Relaxed crystal structures

Sn3GeTe4 (I4/mmm), relaxed in r2SCAN+rVV10:
{"group": "I4/mmm", "cell": {"a": 8.728, "c": 6.187}, "sites": [["Sn", "2a", 0, 0, 0], ["Sn", "4c", 0, 0.5, 0], ["Ge", "2b", 0, 0, 0.5], ["Te", "8h", 0.2559, 0.2559, 0]]}

Sn3GeTe4 (R3m), relaxed in r2SCAN+rVV10:
{"group": "R3m", "cell": {"a": 4.39, "c": 44.059}, "sites": [["Ge", "3a", 0, 0, 0], ["Sn", "3a", 0, 0, 0.7469], ["Sn", "3a", 0, 0, 0.4996], ["Sn", "3a", 0, 0, 0.2524], ["Te", "3a", 0, 0, 0.3661], ["Te", "3a", 0, 0, 0.1186], ["Te", "3a", 0, 0, 0.8712], ["Te", "3a", 0, 0, 0.6239]]}

Sn3GeTe4 (Cm), relaxed in r2SCAN+rVV10:
{"group": "Cm", "cell": {"a": 14.614, "b": 4.397, "c": 7.804, "beta": 100.95}, "sites": [["Ge", "2a", 0, 0, 0], ["Sn", "2a", 0.7543, 0, 0.2555], ["Sn", "2a", 0.5032, 0, 0.5071], ["Sn", "2a", 0.2494, 0, 0.7628], ["Te", "2a", 0.8768, 0, 0.6711], ["Te", "2a", 0.6154, 0, 0.9153], ["Te", "2a", 0.3795, 0, 0.151], ["Te", "2a", 0.1256, 0, 0.4033]]}

Sn3GeTe4 (Pm), relaxed in r2SCAN+rVV10:
{"group": "Pm", "cell": {"a": 12.075, "b": 4.338, "c": 4.769, "beta": 89.68}, "sites": [["Ge", "1a", 0.128, 0, 0.1], ["Sn", "1b", 0.3836, 0.5, 0.5811], ["Sn", "1b", 0.8885, 0.5, 0.895], ["Sn", "1a", 0.621, 0, 0.4002], ["Te", "1a", 0.8618, 0, 0.4738], ["Te", "1b", 0.6441, 0.5, 0.9782], ["Te", "1b", 0.1424, 0.5, 0.4752], ["Te", "1a", 0.3514, 0, -0.0023]]}

Sn3GeTe4 (R3m), relaxed in r2SCAN+rVV10:
{"group": "R3m", "cell": {"a": 4.388, "c": 88.744}, "sites": [["Ge", "3a", 0, 0, 0], ["Ge", "3a", 0, 0, 0.3712], ["Sn", "3a", 0, 0, 0.7447], ["Sn", "3a", 0, 0, 0.121], ["Sn", "3a", 0, 0, 0.4973], ["Sn", "3a", 0, 0, 0.8735], ["Sn", "3a", 0, 0, 0.2497], ["Sn", "3a", 0, 0, 0.6261], ["Te", "3a", 0, 0, 0.6826], ["Te", "3a", 0, 0, 0.0539], ["Te", "3a", 0, 0, 0.4302], ["Te", "3a", 0, 0, 0.8064], ["Te", "3a", 0, 0, 0.1826], ["Te", "3a", 0, 0, 0.5588], ["Te", "3a", 0, 0, 0.9351], ["Te", "3a", 0, 0, 0.3114]]}

Sn3GeTe4 (Pm), relaxed in r2SCAN+rVV10:
{"group": "Pm", "cell": {"a": 7.781, "b": 4.391, "c": 7.623, "beta": 109.1}, "sites": [["Ge", "1a", 0, 0, 0], ["Sn", "1a", 0.4918, 0, 0.5015], ["Sn", "1b", 0.4807, 0.5, 0.995], ["Sn", "1b", 0.9773, 0.5, 0.4938], ["Te", "1a", 0.202, 0, 0.7504], ["Te", "1a", 0.7113, 0, 0.2406], ["Te", "1b", 0.1965, 0.5, 0.2269], ["Te", "1b", 0.7174, 0.5, 0.7488]]}

Sn3GeTe4 (I-43m), relaxed in r2SCAN+rVV10:
{"group": "I-43m", "cell": {"a": 12.482}, "sites": [["Ge", "8c", 0.1196, 0.1196, 0.1196], ["Te", "8c", 0.8815, 0.8815, 0.8815], ["Sn", "24g", 0.3753, 0.3753, 0.123], ["Te", "24g", 0.125, 0.125, 0.3693]]}

Sn3GeTe4 (Cm), relaxed in r2SCAN+rVV10:
{"group": "Cm", "cell": {"a": 7.81, "b": 4.385, "c": 29.374, "beta": 101.17}, "sites": [["Ge", "2a", 0, 0, 0], ["Ge", "2a", 0.7411, 0, 0.1139], ["Sn", "2a", 0.512, 0, 0.2352], ["Sn", "2a", 0.2731, 0, 0.3641], ["Sn", "2a", 0.0283, 0, 0.4926], ["Sn", "2a", 0.7808, 0, 0.621], ["Sn", "2a", 0.5304, 0, 0.7495], ["Sn", "2a", 0.2747, 0, 0.8783], ["Te", "2a", 0.4153, 0, 0.0544], ["Te", "2a", 0.1609, 0, 0.1692], ["Te", "2a", 0.9175, 0, 0.2977], ["Te", "2a", 0.6715, 0, 0.4261], ["Te", "2a", 0.4242, 0, 0.5544], ["Te", "2a", 0.176, 0, 0.6827], ["Te", "2a", 0.9264, 0, 0.8111], ["Te", "2a", 0.6739, 0, 0.9397]]}

Sn3GeTe4 (Cm), relaxed in r2SCAN+rVV10:
{"group": "Cm", "cell": {"a": 7.79, "b": 4.39, "c": 58.686, "beta": 101.08}, "sites": [["Ge", "2a", 0, 0, 0], ["Ge", "2a", 0.7347, 0, 0.0573], ["Ge", "2a", 0.4753, 0, 0.1147], ["Ge", "2a", 0.2227, 0, 0.1718], ["Sn", "2a", 0.9955, 0, 0.2326], ["Sn", "2a", 0.758, 0, 0.2971], ["Sn", "2a", 0.5151, 0, 0.3613], ["Sn", "2a", 0.2702, 0, 0.4255], ["Sn", "2a", 0.0243, 0, 0.4896], ["Sn", "2a", 0.7777, 0, 0.5537], ["Sn", "2a", 0.5306, 0, 0.6178], ["Sn", "2a", 0.2829, 0, 0.682], ["Sn", "2a", 0.0346, 0, 0.7461], ["Sn", "2a", 0.785, 0, 0.8103], ["Sn", "2a", 0.5333, 0, 0.8745], ["Sn", "2a", 0.2763, 0, 0.939], ["Te", "2a", 0.4132, 0, 0.0271], ["Te", "2a", 0.153, 0, 0.0846], ["Te", "2a", 0.896, 0, 0.1422], ["Te", "2a", 0.643, 0, 0.1996], ["Te", "2a", 0.4001, 0, 0.264], ["Te", "2a", 0.1548, 0, 0.3282], ["Te", "2a", 0.9085, 0, 0.3923], ["Te", "2a", 0.6619, 0, 0.4565], ["Te", "2a", 0.415, 0, 0.5206], ["Te", "2a", 0.168, 0, 0.5847], ["Te", "2a", 0.9207, 0, 0.6487], ["Te", "2a", 0.6733, 0, 0.7128], ["Te", "2a", 0.4255, 0, 0.777], ["Te", "2a", 0.1771, 0, 0.8411], ["Te", "2a", 0.9273, 0, 0.9053], ["Te", "2a", 0.6743, 0, 0.9697]]}

Sn3GeTe4 (R-3m), relaxed in r2SCAN+rVV10:
{"group": "R-3m", "cell": {"a": 4.319, "c": 92.587}, "sites": [["Ge", "6c", 0, 0, 0.3415], ["Sn", "6c", 0, 0, 0.7137], ["Sn", "6c", 0, 0, 0.09], ["Sn", "6c", 0, 0, 0.4667], ["Te", "6c", 0, 0, 0.0233], ["Te", "6c", 0, 0, 0.3979], ["Te", "6c", 0, 0, 0.7741], ["Te", "6c", 0, 0, 0.1504]]}
